Relaxed crystal structures

Hf6Zr2C (I4/mmm), relaxed in r2SCAN:
{"group": "I4/mmm", "cell": {"a": 4.588, "c": 17.804}, "sites": [["Hf", "4d", 0, 0.5, 0.25], ["Hf", "4e", 0, 0, 0.1264], ["Hf", "4e", 0, 0, 0.367], ["Zr", "4c", 0, 0.5, 0], ["C", "2a", 0, 0, 0]]}

Hf6Zr2C (P-3m1), relaxed in r2SCAN:
{"group": "P-3m1", "cell": {"a": 3.232, "c": 20.533}, "sites": [["C", "1a", 0, 0, 0], ["Hf", "2d", "1/3", "2/3", 0.0627], ["Hf", "2d", "1/3", "2/3", 0.8079], ["Hf", "2d", "1/3", "2/3", 0.3123], ["Zr", "2d", "1/3", "2/3", 0.5631]]}

Hf6Zr2C (R-3m), relaxed in r2SCAN:
{"group": "R-3m", "cell": {"a": 3.237, "c": 61.433}, "sites": [["C", "3a", 0, 0, 0], ["Hf", "6c", 0, 0, 0.6873], ["Hf", "6c", 0, 0, 0.0641], ["Hf", "6c", 0, 0, 0.7707], ["Zr", "6c", 0, 0, 0.1456]]}

Hf6Zr2C (P-3m1), relaxed in r2SCAN:
{"group": "P-3m1", "cell": {"a": 6.486, "c": 5.17}, "sites": [["C", "1a", 0, 0, 0], ["Hf", "6i", 0.1637, 0.8363, 0.2501], ["Zr", "2d", "1/3", "2/3", 0.7315]]}

Hf6Zr2C (Pmn21), relaxed in r2SCAN:
{"group": "Pmn2_1", "cell": {"a": 3.258, "b": 22.177, "c": 5.166}, "sites": [["C", "2a", 0, 0.9378, 0], ["Hf", "2a", 0, 0.0213, 0.2619], ["Hf", "2a", 0, 0.1069, 0.7385], ["Hf", "2a", 0, 0.8556, 0.7353], ["Hf", "2a", 0, 0.7673, 0.2552], ["Hf", "2a", 0, 0.2692, 0.2507], ["Hf", "2a", 0, 0.3531, 0.7495], ["Zr", "2a", 0, 0.6068, 0.7474], ["Zr", "2a", 0, 0.5213, 0.2491]]}

Hf6Zr2C (Pmn21), no spin, relaxed in r2SCAN:
{"group": "Pmn2_1", "cell": {"a": 3.245, "b": 22.221, "c": 5.19}, "sites": [["C", "2a", 0, 0.1868, 0], ["Hf", "2a", 0, 0.0173, 0.2617], ["Hf", "2a", 0, 0.1045, 0.7389], ["Hf", "2a", 0, 0.8542, 0.7454], ["Hf", "2a", 0, 0.7717, 0.2546], ["Hf", "2a", 0, 0.2689, 0.2611], ["Hf", "2a", 0, 0.3558, 0.7409], ["Zr", "2a", 0, 0.6059, 0.7463], ["Zr", "2a", 0, 0.5214, 0.2511]]}

Hf6Zr2C (P-3m1), no spin, relaxed in r2SCAN:
{"group": "P-3m1", "cell": {"a": 3.229, "c": 20.573}, "sites": [["C", "1a", 0, 0, 0], ["Hf", "2d", "1/3", "2/3", 0.0625], ["Zr", "2d", "1/3", "2/3", 0.806], ["Hf", "2d", "1/3", "2/3", 0.3172], ["Hf", "2d", "1/3", "2/3", 0.5612]]}

Hf6Zr2C (P21/m), relaxed in r2SCAN:
{"group": "P2_1/m", "cell": {"a": 5.593, "b": 3.241, "c": 81.839, "beta": 90.04}, "sites": [["C", "2e", 0.2532, 0.25, -0.0002], ["C", "2e", 0.9163, 0.25, 0.0327], ["C", "2e", 0.5796, 0.25, 0.0659], ["C", "2e", 0.0813, 0.75, 0.0657], ["Hf", "2e", 0.5932, 0.25, 0.0154], ["Hf", "2e", 0.0732, 0.75, 0.0165], ["Hf", "2e", 0.2404, 0.25, 0.0502], ["Hf", "2e", 0.7559, 0.75, 0.0496], ["Hf", "2e", 0.9135, 0.25, 0.0814], ["Hf", "2e", 0.417, 0.75, 0.081], ["Hf", "2e", 0.5786, 0.25, 0.1137], ["Hf", "2e", 0.0789, 0.75, 0.1137], ["Hf", "2e", 0.9134, 0.25, 0.1438], ["Hf", "2e", 0.4141, 0.75, 0.1437], ["Hf", "2e", 0.5796, 0.25, 0.1747], ["Hf", "2e", 0.0801, 0.75, 0.1747], ["Hf", "2e", 0.9144, 0.25, 0.2052], ["Hf", "2e", 0.4141, 0.75, 0.2052], ["Hf", "2e", 0.5803, 0.25, 0.2358], ["Hf", "2e", 0.0801, 0.75, 0.2359], ["Hf", "2e", 0.9147, 0.25, 0.2665], ["Hf", "2e", 0.4146, 0.75, 0.2665], ["Hf", "2e", 0.5807, 0.25, 0.2971], ["Hf", "2e", 0.0808, 0.75, 0.2971], ["Hf", "2e", 0.9152, 0.25, 0.3278], ["Hf", "2e", 0.4153, 0.75, 0.3278], ["Hf", "2e", 0.5814, 0.25, 0.3583], ["Hf", "2e", 0.0813, 0.75, 0.3583], ["Zr", "2e", 0.916, 0.25, 0.3894], ["Zr", "2e", 0.416, 0.75, 0.3894], ["Zr", "2e", 0.5819, 0.25, 0.4211], ["Zr", "2e", 0.0819, 0.75, 0.4211], ["Zr", "2e", 0.9166, 0.25, 0.4526], ["Zr", "2e", 0.4166, 0.75, 0.4526], ["Zr", "2e", 0.5826, 0.25, 0.4842], ["Zr", "2e", 0.0826, 0.75, 0.4842]]}

Hf6Zr2C (C2/m), no spin, relaxed in r2SCAN:
{"group": "C2/m", "cell": {"a": 11.195, "b": 6.5, "c": 7.623, "beta": 137.34}, "sites": [["C", "2a", 0, 0, 0], ["Hf", "4i", 0.2919, 0, 0.2576], ["Hf", "8j", 0.0404, 0.2466, 0.2478], ["Zr", "4i", 0.7957, 0, 0.2613]]}

Hf6Zr2C (R-3m), relaxed in r2SCAN:
{"group": "R-3m", "cell": {"a": 3.236, "c": 122.943}, "sites": [["C", "6c", 0, 0, 0.3548], ["Hf", "6c", 0, 0, 0.6781], ["Hf", "6c", 0, 0, 0.0321], ["Hf", "6c", 0, 0, 0.7202], ["Hf", "6c", 0, 0, 0.0736], ["Hf", "6c", 0, 0, 0.7608], ["Hf", "6c", 0, 0, 0.1144], ["Zr", "6c", 0, 0, 0.8017], ["Zr", "6c", 0, 0, 0.1562]]}

Hf6Zr2C (R3m), relaxed in r2SCAN:
{"group": "R3m", "cell": {"a": 3.236, "c": 122.63}, "sites": [["C", "3a", 0, 0, 0.6778], ["C", "3a", 0, 0, 0.3219], ["Hf", "3a", 0, 0, 0], ["Hf", "3a", 0, 0, 0.3545], ["Hf", "3a", 0, 0, 0.0429], ["Hf", "3a", 0, 0, 0.3964], ["Hf", "3a", 0, 0, 0.0836], ["Hf", "3a", 0, 0, 0.4373], ["Hf", "3a", 0, 0, 0.1244], ["Zr", "3a", 0, 0, 0.4785], ["Zr", "3a", 0, 0, 0.1663], ["Zr", "3a", 0, 0, 0.5206], ["Zr", "3a", 0, 0, 0.2085], ["Hf", "3a", 0, 0, 0.5626], ["Hf", "3a", 0, 0, 0.2495], ["Hf", "3a", 0, 0, 0.6036], ["Hf", "3a", 0, 0, 0.2902], ["Hf", "3a", 0, 0, 0.6454]]}

Hf6Zr2C (P-3m1), relaxed in r2SCAN:
{"group": "P-3m1", "cell": {"a": 3.235, "c": 41.055}, "sites": [["Hf", "2d", "1/3", "2/3", 0.0306], ["Hf", "2d", "1/3", "2/3", 0.279], ["Hf", "2d", "1/3", "2/3", 0.4034], ["Hf", "2d", "1/3", "2/3", 0.5342], ["Hf", "2d", "1/3", "2/3", 0.6609], ["Hf", "2d", "1/3", "2/3", 0.9084], ["Zr", "2d", "1/3", "2/3", 0.1534], ["Zr", "2d", "1/3", "2/3", 0.7832], ["C", "2c", 0, 0, 0.4352]]}
